Relaxed structures from a DFT study of these cases:
- an O vacancy with added NH near the interface of amorphous HfO2 on amorphous In2O3
- an O vacancy near the interface of amorphous HfO2 on amorphous In2O3

They can include metastable forms and reference structures, such as a clean host or a free molecule. Learned potentials proposed many of the starting structures, and made any amorphous part.

A periodic cell (HHf40In52NO157, charge +4, net moment 2 μB), relaxed in r2SCAN:
251
Lattice="11 0 0 0 11 0 0 0 26.2338" pbc="T T T"
O 9.522 7.14 0.25
Hf 7.697 8.108 0.211
Hf 5.706 5.387 0.318
O 5.786 9.404 0.264
O 10.971 4.553 0.395
O 3.97 6.328 0.445
O 1.009 0.827 0.544
In 1.838 5.625 0.475
In 9.782 0.214 0.645
O 7.684 0.888 0.727
O 2.695 3.64 0.956
O 2.722 9.692 1.061
In 4.144 8.216 1.252
In 5.684 0.294 1.381
In 0.726 2.876 1.383
O 3.749 1.25 1.567
O 6.611 7.022 1.567
O 8.653 9.356 1.62
In 10.77 8.273 1.826
O 9.861 1.979 1.91
In 7.878 2.855 2.046
O 1.606 7.207 1.969
O 5.609 4.525 2.103
In 2.087 0.137 2.434
O 6.075 1.957 2.644
In 4.185 3.03 2.676
O 0.995 4.713 2.878
O 0.213 10.097 3.01
O 8.191 4.674 3.197
O 1.31 1.922 3.281
O 4.321 7.432 3.276
In 7.493 9.233 3.291
O 5.602 10.166 3.254
In 6.298 6.021 3.43
In 10.148 5.308 3.583
In 2.376 6.375 3.694
O 10.07 7.404 3.682
In 10.251 1.462 3.958
O 8.224 1.983 4.092
O 3.496 4.506 4.129
O 7.133 7.618 4.438
O 2.673 10.525 4.486
In 6.316 0.944 4.572
O 4.294 2.001 4.642
In 1.597 3.559 4.619
In 4.248 9.023 4.731
O 10.416 3.462 4.854
O 7.903 10.43 4.919
In 0.786 9.511 4.965
O 2.264 7.981 5.151
In 8.125 3.727 5.288
O 6.292 5.081 5.369
O 1.27 5.54 5.535
In 8.926 7.526 5.531
O 10.743 0.421 5.678
In 4.739 3.71 5.815
O 9.183 5.511 5.806
In 3.192 0.836 6.117
O 5.11 10.725 6.148
O 6.644 2.477 6.175
O 1.826 2.518 6.42
O 10.377 8.82 6.427
O 4.605 7.936 6.553
In 9.03 10.501 6.616
In 10.766 4.718 6.877
In 2.588 6.685 6.862
In 5.964 6.365 7.098
O 4.099 5.195 7.244
O 7.645 7.808 7.163
In 0.352 1.525 7.538
O 4.198 2.318 7.478
O 9.739 2.983 7.558
O 1.908 10.843 7.643
In 6.032 1.407 7.836
In 5.725 9.376 7.767
O 7.428 10.788 7.996
O 1.435 4.868 8.131
O 10.15 0.03 8.401
O 1.487 7.551 8.386
In 2.939 3.571 8.535
O 7.101 5.156 8.55
In 0.45 9.303 8.568
O 9.809 5.556 8.927
O 5.937 7.721 9.018
O 4.755 10.958 9.024
In 8.222 7.066 9.066
In 8.673 3.674 9.231
O 1.51 2.084 9.381
In 2.721 0.28 9.636
O 6.639 2.444 9.574
O 9.591 8.687 9.563
In 0.738 6.044 9.662
In 8.659 10.741 9.864
O 3.969 4.165 10.225
In 5.974 4.482 10.188
O 1.429 9.872 10.449
O 9.442 2.079 10.518
In 5.643 0.908 10.816
O 6.815 10.152 10.805
In 5.666 8.066 11.021
In 0.41 2.666 11.12
O 3.575 7.5 11.053
O 7.871 4.407 11.237
O 1.356 4.604 11.192
O 7.81 7.361 11.166
O 3.664 1.192 11.335
O 0.398 7.12 11.387
O 5.63 5.946 11.709
In 9.644 8.235 11.71
In 3.504 5.489 11.824
In 2.003 8.48 11.945
O 9.252 10.329 11.877
In 8.378 2.729 12.355
O 6.788 1.391 12.463
O 0.982 1.416 12.775
O 10.304 3.657 12.818
In 7.48 5.935 12.777
In 0.237 5.539 12.883
In 3.107 2.258 13.024
O 5.951 8.92 12.969
In 7.382 10.468 13.067
O 4.321 3.96 13.233
O 9.37 6.784 13.347
O 2.354 6.252 13.437
O 0.25 8.825 13.383
In 10.501 10.784 13.452
O 3.189 9.055 13.573
O 9.288 1.525 13.924
O 1.638 3.671 14.067
O 7.291 3.735 14.182
O 6.038 6.329 14.5
Hf 4.936 8.331 14.503
O 8.852 9.498 14.467
O 3.738 1.077 14.584
Hf 0.118 2.487 14.55
Hf 5.422 4.253 14.895
In 2.415 10.452 14.888
H 1.967 8.047 14.956
O 6.964 0.407 15.078
O 0.291 6.074 15.063
Hf 10.29 7.869 15.055
O 0.585 0.381 15.192
Hf 2.158 5.233 15.242
Hf 8.012 2.21 15.548
O 9.731 3.571 15.576
O 1.489 8.458 15.702
O 6.549 8.631 15.675
N 3.709 6.807 15.807
O 3.592 3.873 15.889
O 4.178 9.762 15.874
O 8.868 6.478 16.069
Hf 5.011 0.672 16.178
O 5.974 2.608 16.205
Hf 8.097 10.062 16.396
O 9.237 0.825 16.51
O 0.956 2.438 16.519
Hf 7.024 6.896 16.596
O 5.787 5.239 16.734
O 9.974 9.096 16.714
O 3.964 7.277 16.932
Hf 9.408 4.749 17.15
O 1.756 5.099 17.253
Hf 0.147 0.815 17.412
O 8.121 3.22 17.418
O 6.331 10.778 17.441
O 3.631 1.117 17.554
Hf 2.597 3.194 17.63
Hf 2.151 8.374 17.751
O 7.785 8.374 17.81
O 1.404 10.247 17.857
Hf 6.346 3.92 18.077
O 0.456 7.425 18.116
O 7.678 5.603 18.277
O 4.446 3.389 18.532
O 10.593 4.44 18.681
O 8.53 10.401 18.727
Hf 9.816 8.642 18.801
O 1.527 1.708 18.896
O 10.105 1.562 19.017
Hf 6.581 9.724 19.106
O 2.884 6.703 19.217
O 3.258 9.191 19.214
O 5.806 7.883 19.322
Hf 2.984 0.236 19.396
Hf 1.082 5.801 19.364
O 2.171 3.985 19.578
O 9.031 7.231 19.91
O 5.023 10.822 19.879
Hf 0.228 2.93 20.125
O 6.133 4.455 20.09
Hf 7.135 6.411 20.229
O 10.467 9.898 20.231
Hf 8.959 0.593 20.416
Hf 4.133 3.619 20.526
Hf 4 7.699 20.482
O 7.22 1.812 20.56
O 0.492 7.411 20.639
O 3.634 1.699 20.794
O 7.241 10.238 21.01
O 0.25 4.88 21.126
O 8.438 5.126 21.246
O 1.901 10.759 21.165
O 9.59 2.47 21.327
O 5.424 6.652 21.418
Hf 5.682 0.769 21.58
Hf 0.815 9.107 21.711
Hf 7.464 3.493 21.83
Hf 9.889 6.522 21.848
O 1.104 2.465 21.934
O 3.218 4.755 21.886
O 7.767 7.561 21.988
O 2.769 8.094 21.986
O 5.386 2.824 22.135
O 9.328 0.114 22.365
O 9.989 8.509 22.618
O 4.249 10.907 22.693
Hf 2.469 1.054 22.788
Hf 8.052 9.544 22.877
Hf 1.328 4.418 22.981
O 6.428 4.814 23.119
O 0.687 6.435 23.128
Hf 10.215 1.77 23.3
Hf 6.409 6.831 23.357
O 6.782 0.342 23.47
O 8.209 2.81 23.529
Hf 4.423 4.407 23.592
O 6.128 8.865 23.565
O 2.982 2.831 23.742
O 0.803 0.594 23.803
O 1.136 9.031 23.789
O 9.267 6.253 23.881
O 4.498 6.459 23.86
O 10.773 3.645 23.972
Hf 2.581 7.306 23.96
O 2.502 5.203 24.466
Hf 4.992 10.283 24.518
Hf 10.455 7.865 24.677
O 3.125 0.442 24.819
O 8.553 8.986 24.772
O 3.49 8.9 24.91
O 9.33 1.13 25.026
Hf 7.398 1.782 25.105
In 9.401 4.725 25.309
O 6.883 6.557 25.331
O 5.013 3.832 25.442
Hf 1.729 10.134 25.512
O 5.471 1.079 25.564
O 1.254 7.315 25.562
In 3.548 2.234 25.843
O 7.769 3.659 26.207
O 10.85 9.483 26.198

A periodic cell (HHf40In52NO157, charge +2), relaxed in r2SCAN:
251
Lattice="11 0 0 0 11 0 0 0 26.2338" pbc="T T T"
Hf 7.734 8.117 0.182
O 5.829 9.465 0.247
Hf 5.625 5.45 0.277
O 9.539 7.16 0.252
O 10.966 4.555 0.359
In 1.815 5.644 0.465
O 3.913 6.397 0.461
In 9.821 0.225 0.645
O 1.03 0.839 0.557
O 7.708 0.89 0.739
O 2.69 3.662 0.969
O 2.753 9.675 1.09
In 4.26 8.267 1.279
In 5.694 0.346 1.37
In 0.719 2.901 1.39
O 3.75 1.273 1.572
O 6.505 7.144 1.551
O 8.665 9.368 1.612
In 10.75 8.305 1.828
O 9.864 1.995 1.916
In 7.881 2.876 2.011
O 1.524 7.183 1.981
O 5.58 4.592 2.069
In 2.085 0.153 2.428
O 6.067 2.012 2.635
In 4.176 3.074 2.66
O 0.929 4.696 2.872
O 0.199 10.135 3.013
O 8.165 4.708 3.15
O 5.589 10.201 3.229
O 1.3 1.939 3.294
O 4.297 7.462 3.305
In 7.485 9.284 3.271
In 6.263 6.072 3.407
In 10.113 5.363 3.575
In 2.352 6.416 3.688
O 10.031 7.46 3.68
In 10.231 1.497 3.965
O 8.2 2.027 4.083
O 3.47 4.538 4.115
O 7.113 7.662 4.401
O 2.653 10.574 4.491
In 6.295 0.982 4.58
O 4.293 2.04 4.641
In 1.569 3.589 4.611
In 4.224 9.064 4.749
O 10.381 3.477 4.905
O 7.884 10.473 4.92
In 0.76 9.57 4.98
O 2.237 8.036 5.139
In 8.069 3.785 5.249
O 6.267 5.126 5.356
O 1.252 5.597 5.481
In 8.885 7.589 5.526
O 10.704 0.475 5.694
O 9.156 5.566 5.698
In 4.717 3.75 5.815
In 3.181 0.882 6.126
O 5.072 10.729 6.12
O 6.632 2.507 6.195
O 1.824 2.577 6.42
O 10.332 8.883 6.426
O 4.571 7.954 6.569
In 8.981 10.563 6.648
In 10.741 4.807 6.82
In 2.591 6.734 6.847
In 5.947 6.394 7.14
O 7.568 7.931 7.115
O 4.102 5.226 7.237
In 0.338 1.603 7.547
O 4.175 2.373 7.49
O 1.876 10.916 7.625
O 9.852 3.136 7.752
In 5.68 9.434 7.779
In 6.025 1.512 7.918
O 7.383 10.869 8.039
O 1.481 5.004 8.054
O 1.522 7.702 8.33
O 10.108 0.127 8.402
In 2.907 3.636 8.551
O 7.114 5.24 8.601
O 9.776 5.895 8.604
In 0.402 9.399 8.552
In 8.151 7.241 9.036
O 5.926 7.79 9.039
O 4.7 10.991 9.023
O 1.514 2.123 9.414
In 9.1 4.006 9.514
In 0.651 6.189 9.51
In 2.696 0.326 9.637
O 9.548 8.825 9.56
O 6.399 2.428 9.733
In 8.612 10.869 9.937
O 3.875 4.337 10.25
In 5.987 4.461 10.174
O 1.383 9.938 10.428
O 9.293 1.958 10.59
O 0.063 4.462 10.654
O 6.725 10.112 10.834
In 5.544 0.86 10.899
O 3.639 7.627 11.129
In 5.708 8.146 11.079
In 0.287 2.434 11.168
O 7.867 7.398 11.162
O 7.914 4.381 11.284
O 0.422 7.156 11.27
O 3.578 1.238 11.396
O 5.732 5.977 11.676
In 9.69 8.289 11.693
In 3.691 5.636 11.906
In 1.962 8.521 11.913
O 9.128 10.333 11.947
O 6.717 1.279 12.526
In 8.274 2.656 12.46
In 0.102 5.455 12.738
In 7.581 5.968 12.749
O 0.937 1.322 12.83
O 10.258 3.556 12.96
In 3.161 2.329 13.118
O 2.084 6.003 13.094
O 5.885 8.794 13.118
In 7.281 10.365 13.161
O 4.391 4.028 13.261
O 9.469 6.763 13.312
O 0.184 8.848 13.266
In 10.392 10.755 13.533
O 3.091 9.156 13.577
O 9.24 1.472 14.01
O 1.694 3.581 14.105
O 7.211 3.471 14.237
O 8.794 9.381 14.542
O 3.821 1.035 14.601
Hf 0.099 2.492 14.601
O 6.693 6.039 14.616
Hf 4.699 8.368 14.672
H 1.825 8.223 14.779
In 2.331 10.592 14.846
Hf 5.438 4.334 14.978
O 0.424 6.111 15.031
N 4.049 6.424 14.958
Hf 10.332 7.795 15.083
O 6.923 0.331 15.157
O 0.496 0.405 15.229
Hf 2.294 5.286 15.217
O 1.325 8.612 15.52
Hf 7.983 2.155 15.639
O 9.707 3.528 15.654
O 6.359 8.539 15.811
O 3.591 3.775 15.909
O 3.879 9.746 16.104
O 9.052 6.471 16.206
O 3.478 7.026 16.245
Hf 5.026 0.673 16.258
O 5.95 2.571 16.337
Hf 7.083 6.819 16.542
Hf 8.112 9.99 16.454
O 9.204 0.742 16.582
O 0.943 2.38 16.584
O 5.74 5.278 16.841
O 10.049 9.11 16.765
Hf 9.427 4.699 17.236
O 1.766 5.005 17.271
Hf 0.14 0.747 17.443
Hf 2.411 8.462 17.377
O 8.112 3.177 17.498
O 6.32 10.715 17.504
O 3.683 1.121 17.638
Hf 2.602 3.139 17.619
O 1.544 10.286 17.742
O 7.85 8.327 17.791
O 0.771 7.475 18.048
Hf 6.336 3.907 18.114
O 7.714 5.56 18.294
O 4.445 3.394 18.552
O 10.636 4.436 18.742
Hf 10.002 8.569 18.794
O 8.582 10.318 18.779
O 1.511 1.595 18.952
O 10.085 1.571 19.023
O 3.24 9.013 19.134
Hf 6.643 9.63 19.124
Hf 1.252 5.787 19.268
O 5.863 7.795 19.319
Hf 2.977 0.121 19.368
O 3.181 6.277 19.465
O 2.159 3.864 19.598
O 9.094 7.191 19.89
O 5.004 10.654 19.917
Hf 0.256 2.911 20.118
O 6.162 4.427 20.131
Hf 7.189 6.378 20.217
O 10.594 9.895 20.185
Hf 8.977 0.572 20.404
Hf 4.118 3.608 20.514
O 0.529 7.398 20.545
Hf 4.066 7.626 20.478
O 7.233 1.774 20.555
O 3.702 1.647 20.757
O 7.252 10.218 21.026
O 0.321 4.879 21.139
O 1.982 10.699 21.191
O 9.604 2.458 21.339
O 8.474 5.099 21.269
Hf 5.667 0.735 21.532
O 5.505 6.631 21.474
Hf 0.889 9.05 21.683
Hf 7.485 3.458 21.821
Hf 9.956 6.489 21.797
O 3.234 4.704 21.939
O 1.125 2.426 21.953
O 7.822 7.563 21.971
O 2.816 8.031 21.997
O 5.401 2.8 22.144
O 9.37 0.085 22.346
O 10.047 8.49 22.587
O 4.283 10.899 22.715
Hf 2.495 1.026 22.798
Hf 8.087 9.524 22.858
Hf 1.356 4.41 22.971
O 0.713 6.444 23.128
O 6.483 4.763 23.163
Hf 10.253 1.748 23.283
Hf 6.495 6.79 23.352
O 6.815 0.306 23.484
O 8.246 2.78 23.526
Hf 4.469 4.368 23.585
O 6.182 8.82 23.608
O 0.839 0.572 23.82
O 3.009 2.799 23.771
O 1.189 9.018 23.777
O 9.281 6.248 23.862
O 4.579 6.41 23.93
O 10.798 3.621 23.963
Hf 2.645 7.287 23.967
O 2.516 5.2 24.474
Hf 5.045 10.28 24.519
Hf 10.493 7.85 24.644
O 3.155 0.412 24.845
O 8.605 8.979 24.759
O 3.541 8.884 24.916
O 9.365 1.092 25.017
Hf 7.436 1.745 25.085
In 9.4 4.686 25.252
O 6.939 6.527 25.361
O 4.989 3.846 25.477
Hf 1.773 10.088 25.513
O 5.49 1.106 25.555
O 1.285 7.34 25.554
In 3.534 2.232 25.845
O 7.812 3.608 26.175
O 10.882 9.489 26.197

A periodic cell (HHf40In52NO157, charge +3, net moment 1 μB), relaxed in r2SCAN:
251
Lattice="11 0 0 0 11 0 0 0 26.2338" pbc="T T T"
O 9.534 7.146 0.246
Hf 7.714 8.11 0.198
Hf 5.705 5.397 0.311
O 5.805 9.417 0.263
O 10.984 4.548 0.37
O 3.974 6.342 0.445
In 1.844 5.629 0.453
In 9.799 0.217 0.638
O 1.019 0.824 0.55
O 7.696 0.891 0.725
O 2.699 3.644 0.958
O 2.737 9.678 1.069
In 4.188 8.224 1.26
In 5.69 0.305 1.378
In 0.728 2.884 1.391
O 3.749 1.25 1.567
O 6.601 7.044 1.568
O 8.658 9.357 1.62
In 10.761 8.27 1.828
O 9.865 1.98 1.913
In 7.881 2.853 2.04
O 1.578 7.182 1.969
O 5.6 4.535 2.099
In 2.088 0.129 2.435
O 6.072 1.965 2.644
In 4.181 3.032 2.676
O 0.969 4.689 2.88
O 0.214 10.088 3.012
O 8.182 4.67 3.198
O 5.597 10.165 3.248
O 1.307 1.912 3.286
O 4.312 7.43 3.284
In 7.491 9.23 3.287
In 6.293 6.02 3.432
In 10.14 5.311 3.607
In 2.364 6.368 3.689
O 10.043 7.407 3.684
In 10.244 1.456 3.961
O 8.213 1.973 4.09
O 3.48 4.503 4.13
O 7.114 7.622 4.439
O 2.665 10.517 4.493
In 6.302 0.938 4.577
O 4.285 1.998 4.645
In 1.581 3.551 4.625
In 4.24 9.017 4.747
O 10.397 3.448 4.867
O 7.886 10.422 4.928
In 0.771 9.507 4.976
O 2.25 7.972 5.148
In 8.105 3.718 5.287
O 6.277 5.078 5.375
O 1.235 5.537 5.518
In 8.899 7.523 5.543
O 10.722 0.41 5.681
In 4.722 3.708 5.824
O 9.167 5.505 5.793
In 3.178 0.829 6.129
O 6.629 2.467 6.182
O 5.092 10.718 6.158
O 1.806 2.498 6.414
O 10.351 8.815 6.426
O 4.585 7.936 6.572
In 9.006 10.495 6.632
In 10.736 4.705 6.883
In 2.558 6.671 6.86
In 5.937 6.359 7.124
O 4.077 5.194 7.244
O 7.619 7.792 7.175
In 0.333 1.513 7.543
O 4.176 2.328 7.486
O 9.715 2.971 7.571
O 1.888 10.833 7.649
In 5.692 9.37 7.804
In 6.008 1.41 7.852
O 7.399 10.786 8.012
O 1.428 4.865 8.104
O 10.122 0.026 8.41
O 1.446 7.543 8.367
In 2.916 3.565 8.57
O 7.071 5.146 8.572
In 0.423 9.297 8.596
O 9.779 5.545 8.903
O 4.721 10.965 9.029
In 8.191 7.063 9.088
O 5.917 7.715 9.052
In 8.647 3.664 9.25
O 1.485 2.071 9.379
O 6.605 2.441 9.594
In 0.708 6.027 9.646
O 9.551 8.696 9.564
In 2.69 0.271 9.659
In 8.621 10.738 9.886
O 3.946 4.189 10.244
In 5.957 4.488 10.23
O 9.4 2.053 10.526
O 1.41 9.856 10.463
In 5.614 0.891 10.834
O 6.757 10.117 10.815
In 0.376 2.636 11.13
O 1.292 4.569 11.137
O 3.551 7.513 11.061
In 5.645 8.069 11.078
O 7.805 7.348 11.185
O 3.638 1.235 11.334
O 7.857 4.397 11.258
O 0.359 7.122 11.342
O 5.615 5.952 11.741
In 9.632 8.236 11.724
In 3.481 5.514 11.843
O 9.193 10.319 11.893
In 1.972 8.45 11.989
In 8.341 2.709 12.382
O 6.771 1.345 12.469
O 0.951 1.384 12.774
O 10.279 3.638 12.819
In 7.484 5.947 12.811
In 0.194 5.523 12.858
In 3.114 2.302 13.039
O 5.923 8.847 13.047
In 7.322 10.412 13.104
O 4.31 4.027 13.269
O 2.179 6.239 13.343
O 9.398 6.771 13.356
O 0.217 8.824 13.359
In 10.463 10.779 13.458
O 3.17 9.119 13.588
O 9.277 1.521 13.938
O 1.648 3.643 14.032
O 7.265 3.673 14.188
Hf 0.118 2.481 14.545
O 8.845 9.488 14.488
O 3.755 1.114 14.586
O 6.259 6.265 14.578
Hf 4.843 8.373 14.651
Hf 5.427 4.298 14.935
H 1.95 8.064 14.919
In 2.393 10.513 14.895
O 6.955 0.419 15.1
O 0.266 6.041 15.138
Hf 10.313 7.856 15.08
O 0.554 0.391 15.194
Hf 2.145 5.225 15.255
N 3.687 6.719 15.373
Hf 8.019 2.216 15.57
O 9.738 3.576 15.563
O 1.454 8.468 15.658
O 6.54 8.659 15.736
O 3.581 3.838 15.9
O 4.112 9.867 15.949
O 8.89 6.517 16.108
Hf 5.027 0.717 16.193
O 5.989 2.643 16.251
Hf 8.109 10.061 16.409
O 9.244 0.827 16.526
O 0.968 2.43 16.521
Hf 7.01 6.903 16.598
O 3.93 7.355 16.551
O 10.011 9.13 16.725
O 5.743 5.269 16.791
Hf 9.447 4.777 17.122
O 1.78 5.098 17.269
Hf 0.172 0.791 17.406
O 8.15 3.256 17.418
O 6.345 10.806 17.465
O 3.668 1.17 17.589
Hf 2.621 3.184 17.63
Hf 2.287 8.326 17.657
O 7.83 8.386 17.825
O 1.502 10.258 17.793
Hf 6.366 3.939 18.085
O 0.545 7.454 18.094
O 7.694 5.615 18.281
O 4.464 3.422 18.547
O 10.615 4.462 18.676
O 8.558 10.405 18.741
Hf 9.872 8.638 18.786
O 1.533 1.692 18.903
O 10.118 1.569 19.014
Hf 6.612 9.721 19.101
O 2.959 6.676 19.172
O 3.285 9.17 19.184
Hf 1.128 5.81 19.331
O 5.834 7.872 19.299
Hf 2.995 0.215 19.363
O 2.183 3.976 19.586
O 9.077 7.224 19.905
O 5.03 10.791 19.889
Hf 0.243 2.94 20.106
O 6.166 4.453 20.11
Hf 7.17 6.415 20.212
O 10.513 9.906 20.215
Hf 8.979 0.6 20.407
Hf 4.148 3.615 20.525
Hf 4.03 7.692 20.454
O 7.235 1.811 20.558
O 0.526 7.413 20.62
O 3.663 1.692 20.783
O 7.254 10.242 21.014
O 0.276 4.891 21.12
O 1.937 10.752 21.162
O 9.603 2.483 21.324
O 8.46 5.133 21.255
O 5.458 6.662 21.414
Hf 5.69 0.768 21.563
Hf 0.848 9.104 21.692
Hf 7.481 3.496 21.821
Hf 9.922 6.524 21.829
O 1.119 2.465 21.925
O 3.239 4.763 21.887
O 7.794 7.577 21.979
O 2.8 8.085 21.971
O 5.402 2.824 22.141
O 9.349 0.118 22.357
O 10.018 8.515 22.608
O 4.269 10.916 22.7
Hf 2.483 1.053 22.778
Hf 8.074 9.548 22.867
Hf 1.347 4.423 22.964
O 6.449 4.812 23.127
O 0.708 6.444 23.123
Hf 10.235 1.775 23.288
Hf 6.436 6.832 23.341
O 6.803 0.343 23.477
O 8.227 2.818 23.53
Hf 4.444 4.407 23.585
O 6.153 8.864 23.575
O 2.998 2.832 23.737
O 0.82 0.6 23.797
O 1.165 9.036 23.778
O 9.286 6.259 23.875
O 4.524 6.459 23.858
Hf 2.608 7.311 23.945
O 10.792 3.65 23.957
O 2.517 5.209 24.46
Hf 5.013 10.289 24.515
Hf 10.476 7.867 24.664
O 3.135 0.44 24.824
O 8.577 8.99 24.767
O 3.514 8.902 24.905
O 9.349 1.134 25.022
Hf 7.415 1.777 25.093
In 9.409 4.715 25.286
O 6.897 6.558 25.33
O 5.013 3.841 25.447
Hf 1.751 10.12 25.512
O 5.481 1.09 25.564
O 1.277 7.331 25.553
In 3.55 2.238 25.839
O 7.78 3.658 26.203
O 10.866 9.484 26.195

A periodic cell (HHf40In52NO157, charge +4), relaxed in r2SCAN:
251
Lattice="11 0 0 0 11 0 0 0 26.2338" pbc="T T T"
O 9.532 7.141 0.248
Hf 7.703 8.105 0.211
Hf 5.737 5.374 0.323
O 5.79 9.396 0.273
O 10.985 4.551 0.387
O 3.996 6.315 0.438
O 1.009 0.827 0.548
In 1.855 5.621 0.455
In 9.786 0.215 0.648
O 7.687 0.893 0.729
O 2.7 3.639 0.959
O 2.725 9.692 1.059
In 4.133 8.204 1.243
In 5.686 0.289 1.388
In 0.728 2.88 1.389
O 3.751 1.247 1.571
O 6.642 6.998 1.565
O 8.655 9.358 1.619
In 10.778 8.265 1.823
O 9.863 1.981 1.916
O 1.622 7.199 1.956
In 7.878 2.852 2.054
O 5.613 4.516 2.111
In 2.087 0.134 2.437
O 6.077 1.95 2.651
In 4.187 3.025 2.682
O 0.989 4.709 2.884
O 0.218 10.087 3.006
O 8.191 4.669 3.208
O 1.31 1.919 3.285
O 4.327 7.427 3.271
In 7.5 9.233 3.293
O 5.606 10.164 3.263
In 6.298 6.018 3.436
In 10.147 5.309 3.598
In 2.377 6.367 3.688
O 10.076 7.406 3.686
In 10.251 1.463 3.965
O 8.223 1.978 4.101
O 3.494 4.503 4.134
O 7.135 7.617 4.437
O 2.672 10.519 4.49
In 6.314 0.939 4.581
O 4.292 1.997 4.649
In 1.596 3.555 4.625
In 4.249 9.018 4.731
O 10.414 3.458 4.865
O 7.9 10.424 4.929
In 0.781 9.502 4.965
O 2.263 7.973 5.142
In 8.12 3.724 5.295
O 6.287 5.08 5.377
O 1.264 5.536 5.537
In 8.919 7.525 5.539
O 10.741 0.414 5.681
In 4.735 3.707 5.824
O 9.18 5.51 5.809
In 3.188 0.83 6.123
O 6.639 2.474 6.184
O 5.106 10.724 6.16
O 1.821 2.509 6.422
O 10.371 8.816 6.43
O 4.598 7.933 6.556
In 9.027 10.5 6.625
In 10.759 4.71 6.881
In 2.582 6.682 6.859
In 5.953 6.36 7.111
O 7.632 7.8 7.171
O 4.091 5.191 7.252
In 0.347 1.521 7.543
O 4.19 2.319 7.487
O 9.73 2.977 7.564
O 1.902 10.838 7.652
In 6.024 1.405 7.844
In 5.714 9.37 7.779
O 7.42 10.785 8.007
O 1.431 4.86 8.131
O 10.143 0.028 8.408
O 1.48 7.548 8.382
In 2.937 3.571 8.551
O 7.087 5.151 8.566
In 0.443 9.3 8.575
O 9.798 5.55 8.926
O 5.921 7.717 9.034
O 4.744 10.958 9.032
In 8.211 7.061 9.073
In 8.661 3.669 9.236
O 1.505 2.081 9.387
In 2.711 0.276 9.644
O 6.626 2.442 9.587
O 9.577 8.689 9.561
In 0.729 6.04 9.656
In 8.643 10.736 9.87
O 3.959 4.166 10.248
In 5.966 4.485 10.212
O 9.428 2.07 10.521
O 1.424 9.866 10.459
In 5.635 0.899 10.822
O 6.792 10.133 10.819
In 5.661 8.067 11.047
In 0.401 2.653 11.125
O 3.562 7.501 11.081
O 1.339 4.599 11.188
O 7.806 7.353 11.17
O 3.656 1.192 11.346
O 7.864 4.402 11.25
O 0.382 7.122 11.37
O 5.62 5.951 11.736
In 9.636 8.237 11.708
In 3.488 5.497 11.843
O 9.225 10.323 11.882
In 1.985 8.476 11.965
In 8.364 2.714 12.359
O 6.777 1.373 12.472
O 0.963 1.384 12.768
O 10.295 3.642 12.816
In 7.487 5.937 12.789
In 0.191 5.538 12.868
In 3.12 2.28 13.023
O 5.936 8.888 13.01
In 7.356 10.446 13.084
O 4.328 3.994 13.257
O 9.379 6.787 13.346
O 2.246 6.236 13.425
O 0.237 8.822 13.374
In 10.49 10.779 13.444
O 3.163 9.011 13.635
O 9.281 1.518 13.927
O 1.653 3.625 14.035
O 7.29 3.717 14.184
Hf 0.119 2.464 14.541
O 6.179 6.311 14.55
O 8.848 9.496 14.48
O 3.747 1.107 14.589
Hf 4.934 8.313 14.577
Hf 5.438 4.286 14.91
H 1.93 8.096 14.905
In 2.42 10.486 14.889
O 6.962 0.421 15.096
O 0.228 6.04 15.103
Hf 10.289 7.877 15.07
O 0.578 0.374 15.192
Hf 2.072 5.192 15.26
N 3.676 6.679 15.486
Hf 8.017 2.222 15.552
O 9.747 3.566 15.569
O 1.448 8.438 15.684
O 6.555 8.651 15.723
O 3.593 3.91 15.902
O 4.163 9.822 15.893
O 8.881 6.502 16.092
Hf 5.026 0.699 16.189
O 5.975 2.643 16.219
Hf 8.107 10.076 16.411
O 9.245 0.839 16.516
O 0.976 2.435 16.511
O 3.857 7.388 16.511
Hf 7.036 6.907 16.622
O 9.987 9.122 16.721
O 5.742 5.289 16.775
Hf 9.439 4.765 17.129
O 1.741 5.088 17.273
Hf 0.155 0.813 17.412
O 8.129 3.253 17.404
O 6.337 10.801 17.461
O 3.642 1.145 17.568
Hf 2.61 3.184 17.651
Hf 2.157 8.347 17.715
O 7.82 8.391 17.828
O 1.414 10.242 17.845
Hf 6.353 3.947 18.079
O 0.456 7.419 18.1
O 7.692 5.614 18.282
O 4.458 3.403 18.54
O 10.596 4.448 18.686
O 8.539 10.416 18.733
Hf 9.831 8.649 18.803
O 1.53 1.707 18.898
O 10.111 1.568 19.019
O 2.902 6.715 19.137
Hf 6.593 9.721 19.107
O 3.272 9.188 19.165
O 5.812 7.867 19.266
Hf 2.989 0.226 19.389
Hf 1.094 5.798 19.353
O 2.182 3.985 19.583
O 9.041 7.242 19.919
O 5.02 10.789 19.899
Hf 0.23 2.934 20.125
O 6.147 4.458 20.098
Hf 7.149 6.415 20.232
O 10.478 9.908 20.235
Hf 8.966 0.598 20.418
Hf 4.005 7.705 20.437
Hf 4.15 3.613 20.533
O 7.224 1.811 20.565
O 0.505 7.415 20.62
O 3.651 1.693 20.787
O 7.25 10.235 21.012
O 0.262 4.884 21.123
O 8.452 5.128 21.245
O 1.917 10.756 21.158
O 9.594 2.477 21.332
O 5.432 6.687 21.398
Hf 5.689 0.764 21.583
Hf 0.826 9.107 21.701
Hf 7.473 3.496 21.83
Hf 9.902 6.523 21.844
O 1.113 2.465 21.928
O 3.231 4.759 21.881
O 7.777 7.562 21.994
O 2.781 8.093 21.955
O 5.394 2.822 22.142
O 9.332 0.119 22.37
O 10.001 8.511 22.613
O 4.254 10.913 22.702
Hf 2.475 1.055 22.787
Hf 8.064 9.546 22.879
Hf 1.339 4.418 22.974
O 6.428 4.828 23.102
O 0.709 6.442 23.11
Hf 10.22 1.774 23.304
Hf 6.402 6.844 23.351
O 6.79 0.35 23.474
O 8.212 2.825 23.538
Hf 4.43 4.41 23.592
O 6.137 8.875 23.57
O 2.988 2.834 23.737
O 0.808 0.598 23.802
O 4.495 6.465 23.84
O 1.15 9.037 23.778
O 9.293 6.252 23.881
Hf 2.587 7.312 23.94
O 10.784 3.65 23.966
O 2.51 5.206 24.463
Hf 4.997 10.285 24.523
Hf 10.464 7.869 24.674
O 3.127 0.447 24.823
O 8.565 8.986 24.772
O 3.496 8.901 24.906
O 9.334 1.139 25.032
Hf 7.399 1.786 25.107
In 9.41 4.725 25.309
O 6.887 6.561 25.32
O 5.027 3.827 25.438
Hf 1.734 10.135 25.51
O 5.474 1.077 25.572
O 1.265 7.318 25.551
In 3.554 2.236 25.846
O 7.766 3.674 26.216
O 10.856 9.483 26.196
